Relaxed point defects in Ca4Nb2O9 (P21/c)

Each is one defect in a periodic cell, named by the atoms that it adds and removes. Nearby atoms may have rearranged, and its site needn't be the most stable one. Unless it was free, the lattice is the bulk crystal's, which may come from another functional.

One O vacancy (Ca32Nb16O71, charge +2), loosely relaxed in r2SCAN:
119
Lattice="0 -11.0443 0 9.8197 -5.5221 -0.0034 0.2963 0 14.1376" pbc="T T T"
Ca 0.015 -11.036 0.021
Ca 4.891 -8.302 0.041
O 1.133 -3.661 0.695
Ca 3.032 -11 0.826
O 1.334 -9.292 0.87
Ca 3.055 -5.342 0.904
O 7.777 -10.373 1.005
O 7.91 -4.876 1.044
O 6.239 -12.645 1.414
O 6.303 -7.15 1.397
O 5.14 -4.525 1.395
Ca 8.262 -13.692 1.529
Ca 8.351 -8.179 1.49
O 3.356 -2.116 1.47
O 3.354 -7.558 1.559
O 4.953 -10.025 1.653
O 0.651 -6.48 1.783
O 0.811 -1.026 1.871
Nb 6.501 -10.97 2.319
Nb 1.609 -7.969 2.273
Nb 6.548 -5.446 2.286
Nb 1.701 -2.706 2.264
O 2.634 -4.377 3.034
Ca 4.812 -2.793 3.21
O 9.832 -14.286 3.264
O 9.773 -8.756 3.283
Ca 4.956 -8.183 3.262
O 7.003 -14.873 3.5
O 7.902 -12.113 3.532
O 7.871 -6.617 3.54
O 6.993 -9.389 3.551
Ca 0.096 -11.042 3.813
O 5.109 -5.967 3.762
O 5.126 -11.634 3.882
Ca 0.167 -5.447 3.884
O 2.399 -7.206 3.979
O 2.527 -1.624 4.018
Nb 8.335 -13.735 4.773
Nb 8.35 -8.212 4.765
Nb 3.377 -5.433 4.757
Nb 3.46 -11.166 4.935
O 4.269 -9.401 5.127
O 1.732 -10.344 5.278
O 4.298 -3.834 5.261
O 1.697 -4.889 5.54
O 8.603 -15.438 5.644
O 9.767 -12.815 5.63
Ca 6.638 -10.934 5.557
O 9.767 -7.26 5.626
Ca 6.542 -5.424 5.57
O 8.644 -9.894 5.676
O 6.997 -13.174 6.032
Ca 2.065 -8.203 6.009
O 6.967 -7.665 5.997
Ca 1.997 -2.731 6.095
O 3.875 -6.486 6.3
O 3.815 -12.009 6.538
Ca 0.218 -11.01 7.034
Ca 5.035 -8.332 7.036
Ca 0.17 -5.546 7.086
Ca 5.063 -2.79 7.116
O 6.251 -10.124 7.753
O 6.247 -4.589 7.772
Ca 8.065 -13.91 8.125
O 3.102 -8.979 8.073
Ca 8.056 -8.365 8.098
O 3.116 -3.456 8.114
O 1.578 -6.669 8.432
O 1.554 -1.163 8.417
O 0.356 -9.27 8.483
O 8.427 -6.162 8.523
O 0.351 -3.75 8.473
O 8.414 -11.712 8.556
Ca 3.63 -5.663 8.571
Ca 3.579 -11.159 8.693
O 5.771 -12.708 8.917
O 5.783 -7.197 8.858
Nb 6.766 -11.093 9.35
Nb 1.785 -8.338 9.359
Nb 6.771 -5.589 9.351
Nb 1.771 -2.834 9.369
O 7.706 -14.989 10.146
O 7.667 -9.439 10.13
Ca 9.887 -11.05 10.291
Ca 9.885 -5.508 10.296
O 5.034 -10.523 10.411
O 5.016 -5.028 10.382
O 2.241 -9.972 10.59
O 3.159 -7.226 10.6
O 2.206 -4.443 10.615
O 3.159 -1.694 10.605
O 0.359 -7.778 10.825
O 0.337 -2.243 10.817
Ca 5.306 -13.817 10.896
Ca 5.32 -8.255 10.895
O 7.506 -12.225 11.048
O 7.477 -6.686 11.046
Nb 8.432 -13.867 11.843
Nb 3.575 -11.107 11.804
Nb 8.416 -8.319 11.835
Nb 3.564 -5.601 11.82
O 9.45 -15.455 12.32
O 9.367 -9.955 12.26
O 6.773 -14.489 12.628
Ca 1.764 -8.424 12.618
Ca 1.766 -2.875 12.587
O 6.757 -8.917 12.65
O 4.974 -6.528 12.745
O 4.984 -12.015 12.759
O 3.787 -3.956 12.832
O 3.779 -9.492 12.866
Ca 7.107 -11.126 13.027
O 2.201 -11.717 13.051
O 2.196 -6.199 13.078
Ca 7.097 -5.636 13.101
O 8.911 -12.875 13.447
O 8.937 -7.337 13.421
Ca 5.229 -13.807 14.112
Ca 10.068 -11.003 14.057

One O vacancy (Ca32Nb16O71), loosely relaxed in r2SCAN:
119
Lattice="0 -11.0443 0 9.8197 -5.5221 -0.0034 0.2963 0 14.1376" pbc="T T T"
Ca 0.006 -11.042 0.001
Ca 9.808 -11.037 -0.001
Ca 4.918 -8.297 0.004
O 1.262 -9.266 0.728
O 1.184 -3.699 0.711
Ca 3.003 -10.962 1.04
O 7.86 -10.377 1.033
Ca 3.026 -5.366 0.984
O 7.899 -4.855 1.038
O 6.277 -12.647 1.374
O 6.32 -7.134 1.357
O 5.124 -4.531 1.405
Ca 8.311 -13.667 1.539
O 5.07 -10.035 1.479
Ca 8.366 -8.172 1.514
O 3.374 -7.603 1.513
O 3.354 -2.106 1.493
O 0.724 -1.091 1.822
O 0.591 -6.598 1.869
Nb 1.693 -8.155 2.24
Nb 6.527 -10.977 2.321
Nb 6.55 -5.45 2.295
Nb 1.696 -2.701 2.311
O 2.646 -4.352 3.059
Ca 4.889 -8.249 3.224
Ca 4.823 -2.753 3.234
O 9.749 -14.312 3.289
O 9.773 -8.797 3.307
O 6.968 -14.886 3.517
O 6.981 -9.359 3.543
O 7.906 -6.605 3.53
O 7.871 -12.113 3.557
O 5.089 -11.532 3.78
Ca 0.211 -11.04 3.814
O 5.112 -6.014 3.757
Ca 0.212 -5.514 3.869
O 2.402 -7.074 3.959
O 2.407 -1.576 3.99
Nb 8.375 -13.773 4.749
Nb 3.36 -5.462 4.75
Nb 3.36 -10.984 4.814
Nb 8.34 -8.215 4.766
O 4.24 -9.308 5.184
O 4.326 -3.833 5.232
Ca 6.584 -10.988 5.544
O 1.681 -10.347 5.493
Ca 6.514 -5.399 5.548
O 9.771 -12.815 5.646
O 1.707 -4.856 5.575
O 8.572 -15.449 5.692
O 8.583 -9.894 5.709
O 9.768 -7.298 5.651
O 6.997 -13.186 6.022
Ca 2.082 -8.171 5.968
O 6.979 -7.625 6.014
Ca 2.065 -2.681 6.043
O 3.875 -6.459 6.345
O 3.875 -12.012 6.371
Ca 0.164 -11.044 7.062
Ca 5.051 -8.297 7.051
Ca 0.163 -5.528 7.08
Ca 5.066 -2.783 7.074
O 6.244 -10.123 7.758
O 6.245 -4.6 7.779
Ca 8.056 -13.915 8.079
O 3.116 -8.964 8.09
Ca 8.059 -8.385 8.075
O 3.129 -3.435 8.121
O 1.556 -6.668 8.446
O 1.559 -1.157 8.423
O 0.34 -9.283 8.501
O 0.348 -3.754 8.503
O 8.412 -11.722 8.561
Ca 3.606 -11.181 8.608
O 8.417 -6.196 8.561
Ca 3.609 -5.653 8.58
O 5.769 -12.713 8.902
O 5.773 -7.201 8.888
Nb 6.759 -11.099 9.355
Nb 1.779 -8.355 9.352
Nb 6.76 -5.588 9.365
Nb 1.779 -2.827 9.374
O 7.695 -14.977 10.131
O 7.694 -9.445 10.122
Ca 9.885 -11.049 10.298
Ca 9.882 -5.514 10.298
O 5.02 -10.524 10.37
O 5.012 -5.016 10.376
O 2.214 -9.97 10.594
O 3.15 -7.214 10.605
O 2.207 -4.444 10.613
O 3.16 -1.68 10.599
O 0.349 -7.771 10.831
O 0.352 -2.237 10.836
Ca 5.299 -13.809 10.898
Ca 5.299 -8.277 10.901
O 7.491 -12.21 11.065
O 7.481 -6.69 11.067
Nb 8.424 -13.861 11.838
Nb 3.585 -11.108 11.834
Nb 8.425 -8.341 11.835
Nb 3.571 -5.599 11.832
O 9.421 -15.469 12.301
O 9.405 -9.956 12.294
O 6.767 -14.485 12.628
O 6.768 -8.957 12.63
Ca 1.766 -8.419 12.597
Ca 1.76 -2.883 12.623
O 5.017 -12.033 12.708
O 5.004 -6.518 12.716
O 3.817 -9.434 12.769
O 3.8 -3.932 12.798
O 2.24 -11.707 13.094
Ca 7.123 -11.148 13.11
O 2.225 -6.2 13.101
Ca 7.114 -5.63 13.118
O 8.922 -12.875 13.431
O 8.932 -7.348 13.42
Ca 5.212 -13.802 14.127

One O vacancy (Ca32Nb16O71, charge +1, atomic moments summing to 0.5 μB), loosely relaxed in r2SCAN:
119
Lattice="0 -11.0443 0 9.8197 -5.5221 -0.0034 0.2963 0 14.1376" pbc="T T T"
Ca 0.003 -11.043 0.003
Ca 4.909 -8.299 0.018
O 1.156 -3.68 0.702
O 1.259 -9.256 0.767
Ca 2.998 -10.959 0.939
Ca 3.043 -5.352 0.938
O 7.828 -10.383 1.021
O 7.902 -4.867 1.041
O 6.263 -12.656 1.406
O 6.309 -7.142 1.378
O 5.133 -4.528 1.4
Ca 8.297 -13.683 1.535
O 5.029 -10.035 1.541
Ca 8.354 -8.178 1.504
O 3.356 -7.587 1.522
O 3.353 -2.099 1.477
O 0.621 -6.559 1.836
O 0.769 -1.053 1.843
Nb 6.517 -10.975 2.314
Nb 1.658 -8.09 2.257
Nb 6.548 -5.45 2.294
Nb 1.699 -2.702 2.279
O 2.641 -4.358 3.041
Ca 4.9 -8.227 3.239
Ca 4.818 -2.77 3.218
O 9.788 -14.304 3.284
O 9.775 -8.777 3.292
O 6.984 -14.884 3.513
O 7.891 -12.117 3.549
O 6.981 -9.375 3.545
O 7.897 -6.611 3.534
O 5.104 -11.579 3.829
Ca 0.162 -11.041 3.818
O 5.112 -5.999 3.76
Ca 0.195 -5.487 3.872
O 2.408 -7.124 3.968
O 2.468 -1.598 4.008
Nb 8.355 -13.753 4.763
Nb 8.348 -8.213 4.763
Nb 3.367 -5.451 4.75
Nb 3.405 -11.075 4.866
O 4.256 -9.355 5.168
O 4.31 -3.832 5.241
O 1.699 -10.357 5.419
Ca 6.61 -10.952 5.546
O 9.771 -12.821 5.644
O 9.769 -7.283 5.642
Ca 6.527 -5.412 5.557
O 1.704 -4.871 5.557
O 8.585 -15.443 5.671
O 8.617 -9.896 5.687
O 6.999 -13.174 6.026
Ca 2.079 -8.191 5.985
O 6.978 -7.645 6.006
Ca 2.032 -2.709 6.066
O 3.877 -6.467 6.323
O 3.844 -11.994 6.453
Ca 5.046 -8.31 7.045
Ca 0.188 -11.028 7.053
Ca 0.168 -5.536 7.082
Ca 5.064 -2.781 7.089
O 6.25 -10.121 7.755
O 6.241 -4.593 7.776
Ca 8.062 -13.908 8.103
O 3.111 -8.963 8.084
Ca 8.06 -8.375 8.086
O 3.123 -3.442 8.117
O 1.567 -6.663 8.446
O 1.554 -1.157 8.431
O 0.349 -9.275 8.495
O 8.419 -6.179 8.545
O 0.352 -3.751 8.49
O 8.414 -11.713 8.559
Ca 3.625 -5.657 8.575
Ca 3.589 -11.163 8.656
O 5.77 -12.707 8.906
O 5.774 -7.194 8.874
Nb 6.762 -11.093 9.351
Nb 1.783 -8.343 9.358
Nb 6.765 -5.585 9.359
Nb 1.779 -2.831 9.374
O 7.697 -14.98 10.135
O 7.68 -9.44 10.125
Ca 9.887 -11.049 10.296
Ca 9.887 -5.511 10.294
O 5.028 -10.521 10.393
O 5.012 -5.018 10.382
O 2.234 -9.973 10.593
O 3.156 -7.222 10.606
O 2.206 -4.442 10.62
O 3.159 -1.69 10.606
O 0.354 -7.774 10.828
O 0.342 -2.241 10.831
Ca 5.307 -13.807 10.895
Ca 5.313 -8.263 10.896
O 7.498 -12.221 11.052
O 7.477 -6.687 11.057
Nb 8.427 -13.865 11.84
Nb 3.581 -11.109 11.826
Nb 8.423 -8.329 11.833
Nb 3.568 -5.599 11.826
O 9.434 -15.464 12.304
O 9.376 -9.962 12.282
O 6.769 -14.491 12.625
O 6.762 -8.935 12.637
Ca 1.764 -8.423 12.604
Ca 1.767 -2.881 12.604
O 5.009 -12.031 12.72
O 4.988 -6.525 12.728
O 3.793 -9.473 12.837
O 3.791 -3.953 12.833
O 2.223 -11.717 13.079
Ca 7.123 -11.131 13.057
O 2.209 -6.202 13.087
Ca 7.101 -5.636 13.111
O 8.91 -12.875 13.437
O 8.932 -7.347 13.423
Ca 5.224 -13.799 14.12
Ca 10.091 -11.029 14.101

Ti in place of one Ca atom (Ca31Nb16O72Ti, charge +2), relaxed in r2SCAN:
120
Lattice="0 -11.0443 0 9.8197 -5.5221 -0.0034 0.2963 0 14.1376" pbc="T T T"
Ca 4.917 -13.801 -0.001
O 1.167 -9.215 0.747
O 1.189 -3.712 0.744
O 7.867 -4.881 1.036
Ca 2.943 -10.941 1.069
O 7.872 -10.371 1.052
Ca 3.004 -5.444 1.087
O 6.326 -12.681 1.442
O 6.308 -7.172 1.402
Ca 8.4 -13.716 1.476
O 5.083 -10.071 1.462
Ca 8.41 -8.129 1.505
O 3.348 -7.66 1.535
O 5.113 -4.523 1.454
O 3.376 -2.079 1.551
O 0.726 -1.108 1.816
O 0.667 -6.644 1.853
Nb 6.536 -10.966 2.284
Nb 1.687 -8.223 2.348
Nb 6.533 -5.492 2.308
Nb 1.723 -2.708 2.32
O 2.622 -4.361 3.089
O 2.513 -9.926 3.18
O 9.75 -14.365 3.335
Ca 4.823 -8.271 3.285
Ca 4.868 -2.808 3.252
O 9.784 -8.74 3.382
O 7.936 -6.61 3.533
O 7.032 -14.955 3.619
O 7.923 -12.137 3.607
O 6.959 -9.39 3.589
O 5.068 -11.565 3.828
O 5.11 -6.044 3.778
Ca 0.282 -11.087 3.855
Ca 0.28 -5.495 3.859
O 2.391 -7.109 4.02
O 2.349 -1.587 4.052
Nb 8.361 -13.729 4.73
Nb 3.393 -11.04 4.787
Nb 8.303 -8.214 4.763
Nb 3.367 -5.455 4.832
O 4.399 -3.881 5.239
O 4.18 -9.346 5.268
Ca 6.594 -10.98 5.572
Ca 6.59 -5.387 5.561
O 1.72 -4.799 5.598
O 9.771 -12.832 5.655
O 8.605 -9.854 5.722
O 1.596 -10.57 5.831
O 8.746 -15.457 5.936
O 9.622 -7.113 5.851
O 7.011 -13.228 6.023
O 6.928 -7.641 5.968
Ca 2.029 -8.274 6.072
Ca 1.938 -2.569 6.136
O 3.884 -11.98 6.378
O 3.836 -6.467 6.397
Ti 9.953 -16.544 7.054
Ca 5.058 -8.283 7.066
Ca 0.151 -5.523 7.066
Ca 5.058 -2.761 7.066
O 6.284 -10.098 7.733
O 6.235 -4.587 7.752
Ca 8.179 -13.982 8
Ca 8.093 -8.296 8.061
O 3.108 -3.346 8.108
O 3.186 -8.933 8.156
O 1.377 -1.132 8.224
O 0.493 -9.466 8.273
O 8.52 -6.005 8.302
O 1.515 -6.721 8.399
O 8.401 -11.76 8.532
O 0.346 -3.751 8.488
Ca 3.523 -11.18 8.571
Ca 3.52 -5.58 8.561
O 5.724 -12.685 8.889
O 5.938 -7.222 8.863
Nb 6.752 -11.109 9.3
Nb 6.727 -5.528 9.342
Nb 1.828 -8.348 9.375
Nb 1.751 -2.814 9.382
O 7.768 -14.979 10.076
O 7.724 -9.456 10.113
Ca 9.849 -11.064 10.272
Ca 9.842 -5.483 10.268
O 5.052 -5.004 10.305
O 5.008 -10.523 10.353
O 3.156 -7.19 10.535
O 2.209 -4.433 10.532
O 3.095 -1.62 10.524
O 2.184 -9.964 10.593
O 0.335 -7.829 10.74
Ca 5.296 -8.293 10.848
O 0.368 -2.208 10.803
Ca 5.256 -13.758 10.876
O 7.606 -6.64 10.95
O 7.496 -12.208 11.038
Nb 8.397 -13.86 11.804
Nb 3.587 -11.077 11.824
Nb 8.431 -8.341 11.786
Nb 3.572 -5.588 11.841
O 9.395 -15.459 12.309
O 9.44 -9.928 12.28
O 6.745 -14.486 12.579
O 6.766 -8.902 12.596
Ca 1.705 -8.44 12.626
Ca 1.728 -2.854 12.642
O 5.011 -12.04 12.679
O 3.804 -9.396 12.732
O 5.027 -6.496 12.661
O 3.8 -3.893 12.711
Ca 7.122 -11.115 13.03
O 2.251 -11.689 13.095
O 2.241 -6.198 13.072
Ca 7.166 -5.626 13.056
O 8.934 -12.855 13.381
O 8.943 -7.351 13.388
Ca 5.204 -8.281 14.132
Ca 0.298 -5.522 14.136
Ca 0.296 -0.002 14.133

Ti in place of one Ca atom (Ca31Nb16O72Ti, atomic moments summing to 1.8 μB), loosely relaxed in r2SCAN:
120
Lattice="0 -11.0443 0 9.8197 -5.5221 -0.0034 0.2963 0 14.1376" pbc="T T T"
O 1.182 -9.214 0.726
O 1.182 -3.699 0.739
Ca 2.982 -10.926 1.044
O 7.874 -4.852 1.034
O 7.883 -10.377 1.057
Ca 3.001 -5.443 1.063
O 6.313 -12.671 1.404
O 6.322 -7.14 1.353
Ca 8.384 -13.686 1.506
O 5.102 -10.056 1.463
Ca 8.389 -8.146 1.516
O 3.355 -7.641 1.528
O 5.107 -4.521 1.453
O 3.369 -2.072 1.542
O 0.689 -6.625 1.846
O 0.715 -1.1 1.831
Nb 6.551 -10.988 2.32
Nb 1.686 -8.233 2.336
Nb 6.548 -5.478 2.313
Nb 1.718 -2.699 2.324
O 2.537 -9.915 3.141
O 2.625 -4.36 3.079
O 9.762 -14.351 3.311
Ca 4.82 -8.281 3.263
Ca 4.858 -2.787 3.25
O 9.781 -8.748 3.38
O 7.926 -6.579 3.519
O 7.01 -14.921 3.589
O 7.904 -12.103 3.583
O 6.968 -9.348 3.573
O 5.081 -11.548 3.809
O 5.113 -6.048 3.773
Ca 0.272 -11.076 3.876
Ca 0.258 -5.518 3.859
O 2.399 -7.11 4.021
O 2.361 -1.597 4.049
Nb 8.363 -13.771 4.763
Nb 3.365 -11.01 4.802
Nb 8.305 -8.214 4.767
Nb 3.364 -5.457 4.818
O 4.406 -3.886 5.229
O 4.189 -9.323 5.256
O 9.78 -12.791 5.631
Ca 6.579 -10.992 5.566
Ca 6.584 -5.379 5.561
O 1.721 -4.791 5.59
O 1.633 -10.546 5.806
O 8.582 -9.85 5.755
O 9.625 -7.12 5.813
O 8.732 -15.408 5.88
O 6.999 -13.206 6.033
O 6.927 -7.623 5.975
Ca 2.021 -8.25 6.086
Ca 1.943 -2.566 6.139
O 3.913 -11.981 6.378
O 3.837 -6.463 6.391
Ca 5.059 -8.283 7.065
Ca 0.149 -5.522 7.067
Ca 5.059 -2.762 7.065
Ti 0.149 -0.001 7.067
O 6.282 -10.103 7.739
O 6.205 -4.586 7.752
Ca 8.176 -14.002 7.991
Ca 8.098 -8.318 8.045
O 3.12 -3.361 8.097
O 3.192 -8.945 8.156
O 1.386 -1.16 8.25
O 0.494 -9.448 8.317
O 8.485 -6.021 8.325
O 1.536 -6.716 8.376
O 8.397 -11.776 8.54
O 0.338 -3.776 8.5
Ca 3.535 -11.189 8.57
Ca 3.54 -5.575 8.564
O 5.712 -12.68 8.901
O 5.929 -7.244 8.875
Nb 6.754 -11.109 9.312
Nb 6.753 -5.557 9.329
Nb 1.814 -8.353 9.363
Nb 1.756 -2.797 9.367
O 7.757 -14.97 10.081
O 7.719 -9.457 10.109
Ca 9.86 -11.05 10.27
Ca 9.847 -5.492 10.255
O 5.038 -5.018 10.321
O 5.006 -10.519 10.357
O 2.215 -4.464 10.547
O 3.108 -1.647 10.541
O 2.192 -9.988 10.611
O 3.151 -7.219 10.558
O 0.338 -7.82 10.75
O 0.357 -2.217 10.82
Ca 5.262 -13.78 10.88
Ca 5.299 -8.286 10.868
O 7.582 -6.651 10.989
O 7.494 -12.207 11.051
Nb 8.4 -13.869 11.806
Nb 3.571 -11.09 11.817
Nb 8.433 -8.334 11.795
Nb 3.568 -5.579 11.809
O 9.403 -15.467 12.299
O 9.429 -9.942 12.284
O 6.75 -14.496 12.588
O 6.763 -8.926 12.602
Ca 1.729 -8.421 12.614
Ca 1.735 -2.881 12.624
O 5.012 -12.046 12.678
O 5.016 -6.511 12.667
O 3.805 -3.896 12.727
O 3.797 -9.428 12.777
O 2.244 -11.715 13.096
Ca 7.118 -11.124 13.067
O 2.235 -6.19 13.072
Ca 7.137 -5.642 13.086
O 8.936 -12.868 13.39
O 8.937 -7.354 13.404
Ca 5.208 -8.284 14.134
Ca 0.298 -5.523 14.135
Ca 5.208 -2.761 14.134
Ca 0.297 0 14.136

Ti in place of one Ca atom (Ca31Nb16O72Ti, charge +1, atomic moments summing to 0.9 μB), loosely relaxed in r2SCAN:
120
Lattice="0 -11.0443 0 9.8197 -5.5221 -0.0034 0.2963 0 14.1376" pbc="T T T"
O 1.182 -9.215 0.736
O 1.192 -3.705 0.734
O 7.881 -10.373 1.044
O 7.871 -4.862 1.027
Ca 2.969 -10.932 1.056
Ca 3.008 -5.441 1.081
O 6.313 -12.671 1.416
O 6.318 -7.148 1.357
O 5.109 -4.522 1.448
Ca 8.379 -13.699 1.503
O 5.097 -10.062 1.466
Ca 8.395 -8.133 1.51
O 3.353 -7.653 1.531
O 3.373 -2.075 1.544
O 0.683 -6.633 1.847
O 0.723 -1.1 1.825
Nb 6.558 -10.972 2.296
Nb 1.687 -8.224 2.339
Nb 6.545 -5.484 2.304
Nb 1.719 -2.703 2.315
O 2.627 -4.355 3.084
O 2.527 -9.92 3.167
Ca 4.867 -2.797 3.244
O 9.757 -14.353 3.318
Ca 4.826 -8.279 3.273
O 9.78 -8.75 3.366
O 7.926 -6.593 3.511
O 7.019 -14.932 3.589
O 7.904 -12.115 3.585
O 6.964 -9.369 3.569
O 5.062 -11.555 3.82
O 5.11 -6.046 3.768
Ca 0.273 -11.08 3.872
Ca 0.261 -5.508 3.861
O 2.398 -7.106 4.018
O 2.355 -1.587 4.05
Nb 8.367 -13.763 4.759
Nb 3.384 -11.029 4.792
Nb 8.317 -8.21 4.766
Nb 3.367 -5.453 4.821
O 4.411 -3.885 5.233
O 4.192 -9.339 5.263
Ca 6.586 -5.388 5.548
O 9.782 -12.801 5.628
Ca 6.591 -10.976 5.562
O 1.723 -4.791 5.591
O 8.596 -9.856 5.732
O 1.617 -10.544 5.814
O 9.626 -7.123 5.799
O 8.717 -15.405 5.888
O 7.002 -13.203 6.016
O 6.928 -7.634 5.962
Ca 2.033 -8.259 6.073
Ca 1.942 -2.564 6.134
O 3.893 -11.98 6.377
O 3.837 -6.464 6.39
Ca 5.064 -13.806 7.064
Ca 5.063 -8.28 7.062
Ca 0.151 -5.52 7.063
Ti 0.15 -0.003 7.065
O 6.281 -10.101 7.738
O 6.248 -4.582 7.744
Ca 8.191 -14.004 7.984
Ca 8.091 -8.306 8.056
O 3.124 -3.366 8.107
O 3.2 -8.926 8.166
O 1.415 -1.162 8.231
O 0.505 -9.445 8.321
O 8.517 -6.023 8.308
O 1.523 -6.712 8.39
O 8.399 -11.776 8.53
O 0.344 -3.764 8.498
Ca 3.546 -11.174 8.571
Ca 3.524 -5.592 8.568
O 5.709 -12.678 8.894
O 5.94 -7.225 8.862
Nb 6.759 -11.114 9.304
Nb 6.738 -5.531 9.334
Nb 1.805 -8.358 9.361
Nb 1.759 -2.799 9.362
O 7.779 -14.98 10.071
O 7.726 -9.461 10.108
Ca 9.862 -11.055 10.262
Ca 9.849 -5.486 10.256
O 5.066 -5.004 10.3
O 5.013 -10.52 10.359
O 3.163 -7.191 10.549
O 2.224 -4.454 10.538
O 3.105 -1.634 10.536
O 2.195 -9.972 10.613
O 0.345 -7.811 10.759
O 0.369 -2.215 10.805
Ca 5.255 -13.764 10.881
Ca 5.295 -8.286 10.85
O 7.493 -12.212 11.039
O 7.605 -6.642 10.954
Nb 8.405 -13.863 11.807
Nb 3.58 -11.079 11.819
Nb 8.438 -8.34 11.785
Nb 3.561 -5.593 11.828
O 9.406 -15.461 12.302
O 9.438 -9.934 12.277
O 6.751 -14.494 12.576
O 6.77 -8.907 12.592
Ca 1.724 -8.439 12.615
Ca 1.746 -2.862 12.621
O 5.012 -12.043 12.679
O 5.027 -6.504 12.651
O 3.809 -3.897 12.713
O 3.806 -9.413 12.762
Ca 7.115 -11.119 13.04
O 2.25 -11.699 13.095
O 2.242 -6.197 13.08
Ca 7.154 -5.637 13.068
O 8.929 -12.859 13.389
O 8.944 -7.351 13.388
Ca 5.212 -13.805 14.131
Ca 0.299 -11.044 14.134
Ca 5.208 -8.281 14.13
Ca 0.3 -5.521 14.132

Ti in place of one Ca atom (Ca31Nb16O72Ti, charge -2, atomic moments summing to 1.8 μB), loosely relaxed in r2SCAN:
120
Lattice="0 -11.0443 0 9.8197 -5.5221 -0.0034 0.2963 0 14.1376" pbc="T T T"
O 1.188 -9.219 0.717
O 1.178 -3.699 0.734
Ca 3.003 -10.924 1.02
Ca 2.998 -5.437 1.021
O 7.885 -4.833 1.041
O 7.893 -10.38 1.051
O 6.34 -7.123 1.323
O 6.316 -12.674 1.385
Ca 8.388 -13.662 1.505
O 5.105 -10.047 1.452
Ca 8.389 -8.169 1.516
O 3.362 -7.623 1.527
O 5.109 -4.522 1.452
O 3.365 -2.069 1.528
O 0.69 -6.623 1.843
O 0.707 -1.099 1.834
Nb 6.55 -10.994 2.34
Nb 1.687 -8.246 2.333
Nb 6.56 -5.474 2.317
Nb 1.712 -2.698 2.336
O 2.554 -9.926 3.121
O 2.626 -4.382 3.067
Ca 4.847 -2.779 3.238
O 9.772 -14.359 3.298
Ca 4.814 -8.292 3.253
O 9.789 -8.756 3.379
O 7.928 -6.568 3.516
O 7.006 -14.914 3.591
O 7.906 -12.091 3.573
O 6.964 -9.337 3.556
O 5.099 -11.558 3.79
O 5.116 -6.057 3.769
Ca 0.271 -11.079 3.882
Ca 0.263 -5.529 3.852
O 2.399 -7.121 4.029
O 2.373 -1.629 4.039
Nb 8.367 -13.77 4.752
Nb 3.361 -11.001 4.786
Nb 8.305 -8.22 4.762
Nb 3.362 -5.46 4.807
O 4.201 -9.313 5.248
O 4.417 -3.894 5.219
O 9.79 -12.79 5.63
Ca 6.561 -11.003 5.564
Ca 6.578 -5.377 5.571
O 1.722 -4.781 5.585
O 1.638 -10.558 5.783
O 8.57 -9.86 5.759
O 9.612 -7.13 5.837
O 8.74 -15.423 5.886
O 6.998 -13.206 6.045
O 6.914 -7.607 5.98
Ca 2.024 -8.264 6.113
Ca 1.943 -2.546 6.151
O 3.929 -11.982 6.372
O 3.836 -6.457 6.389
Ca 5.06 -13.805 7.065
Ti 0.149 -11.043 7.063
Ca 5.06 -8.283 7.064
Ca 0.15 -5.524 7.067
O 6.283 -10.108 7.741
O 6.191 -4.585 7.758
Ca 8.177 -14.022 7.976
Ca 8.097 -8.304 8.017
O 3.121 -3.357 8.086
O 3.206 -8.957 8.15
O 1.383 -1.143 8.245
O 0.508 -9.439 8.293
O 8.484 -6.011 8.349
O 1.55 -6.708 8.372
O 8.397 -11.787 8.545
O 0.331 -3.778 8.501
Ca 3.545 -11.186 8.558
Ca 3.562 -5.562 8.571
O 5.702 -12.672 8.911
O 5.918 -7.254 8.881
Nb 6.758 -11.106 9.323
Nb 6.755 -5.567 9.347
Nb 1.813 -8.349 9.368
Nb 1.748 -2.802 9.381
O 7.745 -14.938 10.089
O 7.721 -9.447 10.099
Ca 9.855 -11.038 10.28
Ca 9.845 -5.492 10.251
O 5.023 -5.005 10.344
O 5.002 -10.51 10.361
O 3.111 -1.653 10.534
O 2.19 -10 10.613
O 3.154 -7.234 10.575
O 2.21 -4.476 10.556
O 0.328 -7.813 10.752
O 0.348 -2.208 10.828
Ca 5.27 -13.786 10.892
Ca 5.308 -8.273 10.88
O 7.563 -6.638 11.009
O 7.49 -12.188 11.063
Nb 8.405 -13.869 11.795
Nb 3.56 -11.093 11.812
Nb 8.433 -8.319 11.796
Nb 3.568 -5.57 11.789
O 9.411 -15.466 12.298
O 9.429 -9.948 12.287
O 6.752 -14.497 12.603
O 6.755 -8.946 12.605
Ca 1.731 -8.399 12.614
Ca 1.724 -2.907 12.624
O 5.008 -12.045 12.68
O 5.012 -6.52 12.679
O 3.8 -3.889 12.743
O 3.777 -9.446 12.808
O 2.234 -11.734 13.088
Ca 7.12 -11.13 13.106
O 2.225 -6.191 13.079
Ca 7.114 -5.645 13.109
O 8.939 -12.869 13.397
O 8.93 -7.347 13.416
Ca 5.208 -8.283 14.133
Ca 0.298 -5.522 14.134
Ca 5.206 -2.763 14.134
Ca 0.298 -0.001 14.136
